Relaxed point defects in ScInNi4 (F-43m)

Each is one defect in a periodic cell, named by the atoms that it adds and removes. Nearby atoms may have rearranged, and its site needn't be the most stable one. Unless it was free, the lattice is the bulk crystal's, which may come from another functional.

One interstitial C atom (CIn8Ni32Sc8), relaxed in r2SCAN with the lattice free:
49
Lattice="6.8246 0 -6.8245 -6.9191 -6.8258 -0.0946 -0.0946 6.8256 -6.9192" pbc="T T T"
Sc 3.324 3.479 -13.744
In 1.572 1.712 -12.04
In 5.025 5.178 -12.043
Ni -1.018 0.862 -11.262
Ni 0.7 -0.838 -11.249
Ni 4.17 2.593 -11.188
Ni 2.439 4.284 -11.192
Sc 3.308 -0.004 -10.325
Sc 6.726 3.479 -10.341
Ni -1.006 -0.838 -9.544
Ni 0.735 0.839 -9.508
Ni 2.471 2.548 -9.489
Ni 4.175 4.284 -9.456
In -1.796 1.712 -8.671
In 1.613 -1.73 -8.63
In 5.022 1.712 -8.59
In 1.613 5.033 -8.63
Ni -0.96 -2.565 -7.816
Ni -2.648 -0.883 -7.774
Ni 2.49 0.839 -7.753
Ni 0.755 2.548 -7.772
Ni -0.949 4.284 -7.805
Ni 0.723 -4.234 -7.741
Ni 4.232 -0.838 -7.717
Ni -4.159 0.866 -7.577
Sc -3.547 -3.401 -6.965
Sc -0.082 -0.004 -6.936
Ni -0.952 -4.25 -6.066
Ni 0.799 -2.565 -6.057
Ni -4.355 -0.883 -6.067
Ni -0.944 2.593 -6.073
Ni 0.787 4.284 -6.068
Ni 2.526 -0.838 -6.011
Ni -2.593 0.825 -6.012
Ni 4.244 0.862 -5.999
In -1.799 -1.739 -5.218
In 1.653 1.712 -5.221
Ni -2.647 -4.25 -4.37
Ni -4.398 -2.565 -4.379
Ni 0.756 -0.883 -4.37
Ni -1.005 0.825 -4.424
Sc -3.536 -6.795 -3.482
Sc -0.052 -3.401 -3.471
Ni 0.56 0.866 -2.859
Ni -4.322 -4.234 -2.696
Ni -0.951 -0.883 -2.662
Ni -2.639 -2.565 -2.62
C -5.212 -5.517 -1.806
Sc -6.887 -6.795 -0.13
